Relaxed surfaces of Ra4Bi3 (I-43d)

Miller indices refer to the conventional cell with roughly a = 10.9 Å. A slab's termination, or an adsorbate's site, needn't be the most stable one. Unless it was free, the lattice is the bulk crystal's, which may come from another functional.

A (110) slab (12 Bi and 16 Ra atoms), relaxed in r2SCAN+rVV10:
28
Lattice="9.4355 0 0 -3.1452 8.8959 0 0 0 31.3281" pbc="T T F"
Ra 5.838 4.105 8.163
Bi 2.37 4.52 9.145
Ra 0.742 1.298 9.287
Bi -2.2 6.738 9.927
Ra 1.374 8.089 10.598
Bi 6.948 1.838 10.725
Ra -0.204 4.472 11.868
Ra 4.576 4.49 11.97
Bi 2.369 1.647 12.648
Ra 5.806 8.275 12.953
Bi 2.357 6.726 13.77
Ra 5.823 1.599 14.519
Bi 7.092 5.031 14.78
Ra 1.139 3.519 15.632
Ra -0.433 7.967 15.696
Bi 8.664 0.583 16.548
Ra 4.251 6.047 16.809
Bi 3.929 2.278 17.558
Ra 7.378 3.827 18.375
Bi 0.796 6.095 18.68
Ra 6.148 0.042 19.358
Ra 1.368 0.024 19.46
Bi 5.375 6.286 20.603
Ra 2.946 3.641 20.73
Bi -0.627 2.29 21.401
Ra -0.831 5.746 22.041
Bi 3.943 0.072 22.183
Ra 4.265 8.553 23.165

A (111) slab (24 Bi and 32 Ra atoms), relaxed in r2SCAN+rVV10 with the first 28 atoms held:
56
Lattice="15.4081 0 0 7.7041 13.3438 0 0 0 30.3494" pbc="T T F"
Bi 6.741 1.668 12.354
Bi 10.593 5.004 12.354
Bi 5.778 6.672 12.354
Ra 14.276 3.794 12.678
Ra 20.392 10.466 12.678
Ra 11.556 12.427 12.678
Ra 15.408 8.896 12.954
Bi 12.519 0.556 13.926
Bi 1.926 2.224 13.926
Bi 8.667 10.564 13.926
Ra 18.128 6.018 14.25
Ra 11.556 7.979 14.25
Ra 16.54 12.69 14.25
Ra 7.704 4.448 14.527
Bi 14.445 6.116 15.499
Bi 18.297 9.452 15.499
Bi 13.482 11.12 15.499
Ra 4.984 1.57 15.823
Ra 11.556 3.531 15.823
Ra 6.572 8.242 15.823
Ra 0 0 16.099
Bi 8.667 1.668 17.071
Bi 4.815 5.004 17.071
Bi 9.63 6.672 17.071
Ra 16.54 3.794 17.396
Ra 10.424 10.466 17.396
Ra 19.26 12.427 17.396
Ra 15.408 8.896 17.672
Ra 16.337 3.269 8.141
Ra 10.071 10.905 8.141
Ra 19.816 12.514 8.141
Bi 3.132 0.726 9.198
Bi 13.214 2.349 9.198
Bi 6.767 10.269 9.198
Ra 12.849 6.055 9.674
Ra 19.148 8.1 9.674
Ra 14.227 12.533 9.674
Bi 16.449 5.91 10.606
Bi 12.302 9.488 10.606
Bi 17.474 11.29 10.606
Ra 10.318 1.716 11.229
Ra 4.032 3.55 11.229
Ra 8.763 8.077 11.229
Ra 0 0 11.331
Bi 2.888 0.598 18.588
Bi 13.447 2.203 18.588
Bi 6.777 10.544 18.588
Ra 7.704 4.448 18.956
Ra 12.777 5.914 18.997
Ra 19.306 8.108 18.997
Ra 14.142 12.666 18.997
Bi 16.248 6.365 20.141
Bi 12.796 9.434 20.141
Bi 17.18 10.889 20.141
Ra 0 0 20.51
Ra 15.408 8.896 22.356

A (431) slab (30 Bi and 40 Ra atoms), relaxed in r2SCAN+rVV10 with the first 26 atoms held:
70
Lattice="9.4355 0 0 3.1452 32.0746 0 0 0 26.257" pbc="T T F"
Bi 5.504 8.019 11.165
Ra 10.546 19.157 11.385
Bi 10.222 26.986 11.432
Bi 7.077 30.995 11.432
Ra 1.387 1.85 11.699
Ra 6.104 1.85 11.699
Ra 4.256 28.701 11.826
Ra 2.683 5.806 11.887
Ra 4.256 21.843 11.887
Bi 10.222 11.72 12.233
Ra 2.683 14.839 12.454
Ra 8.973 8.346 12.894
Bi 8.649 4.472 13.035
Bi 8.649 16.5 13.035
Bi 11.794 31.458 13.302
Ra 4.256 10.521 13.522
Bi 3.931 18.35 13.569
Bi 10.222 22.36 13.569
Ra 2.959 25.29 13.836
Ra 7.677 25.29 13.836
Ra 7.401 13.207 14.024
Ra 7.401 20.065 13.962
Ra 8.973 29.245 14.024
Bi 3.931 3.084 14.37
Ra 5.828 6.204 14.59
Ra 5.828 31.785 15.031
Ra 2.366 0.192 8.138
Bi 4.094 28.969 8.173
Ra 2.923 25.592 8.75
Bi 8.612 1.803 8.894
Bi 3.378 14.414 8.935
Bi 11.528 21.937 9.04
Bi 3.828 3.376 9.348
Ra 7.311 27.838 9.393
Bi 10.126 7.783 9.464
Ra 7.647 10.248 9.548
Ra 7.47 5.285 9.58
Ra 2.997 10.51 9.552
Ra 10.678 30.547 9.859
Ra 9.124 14.369 10.057
Bi 7.219 20.203 10.323
Ra 8.666 23.422 10.371
Bi 5.57 13.15 10.645
Ra 5.757 17.043 10.775
Bi 5.532 25.252 11.034
Bi 5.427 22.984 15.544
Bi 5.492 27.952 15.454
Ra 7.483 1.957 15.603
Bi 2.321 7.955 15.577
Bi 4.02 13.766 15.586
Bi 7.006 9.76 15.934
Ra 1.096 4.513 16.009
Ra 10.563 11.583 15.997
Ra 10.847 16.48 15.999
Ra 2.789 20.649 15.955
Ra 6.395 16.708 16.072
Bi 10.267 26.395 16.71
Ra 12.09 29.967 16.823
Ra 8.688 22.945 17.021
Bi 9.009 19.385 17.129
Bi 8.815 31.362 17.146
Bi 8.597 14.177 17.409
Ra 4.142 25.507 17.644
Bi 0.967 1.277 17.733
Bi 6.935 5.107 17.894
Ra 9.064 7.892 17.981
Ra 4.765 7.91 18.089
Ra 5.882 12.359 18.115
Ra 4.345 2.386 18.164
Ra 7.736 28.341 18.183

A (110) slab (12 Bi and 16 Ra atoms), relaxed in r2SCAN+rVV10 with the first 11 atoms held:
28
Lattice="9.4355 0 0 -3.1452 8.8959 0 0 0 30.5342" pbc="T T F"
Ra -0.462 6.018 12.606
Bi 3.931 0.556 12.775
Ra 5.828 3.531 13.738
Ra 4.256 7.979 13.738
Bi 2.359 5.004 14.701
Ra 1.11 1.57 14.87
Bi -2.359 6.672 15.664
Ra 1.11 8.242 16.458
Bi 7.077 1.668 16.627
Ra -0.186 4.448 17.59
Ra 4.532 4.448 17.59
Bi 4.15 2.021 8.31
Ra 7.23 3.976 8.722
Bi 0.563 6.181 9.048
Ra 1.514 0.012 9.845
Ra 3.052 8.588 9.928
Bi 5.609 6.159 10.943
Ra 2.664 3.88 11.009
Bi 8.628 2.231 11.625
Ra 5.862 8.245 18.615
Bi 2.423 1.669 18.739
Bi 2.315 6.626 19.716
Ra 5.975 1.518 20.18
Bi 7.069 4.994 20.42
Ra 0.797 3.507 21.395
Ra -0.622 7.959 21.372
Bi 8.778 0.491 22.303
Ra 4.526 6.199 22.443
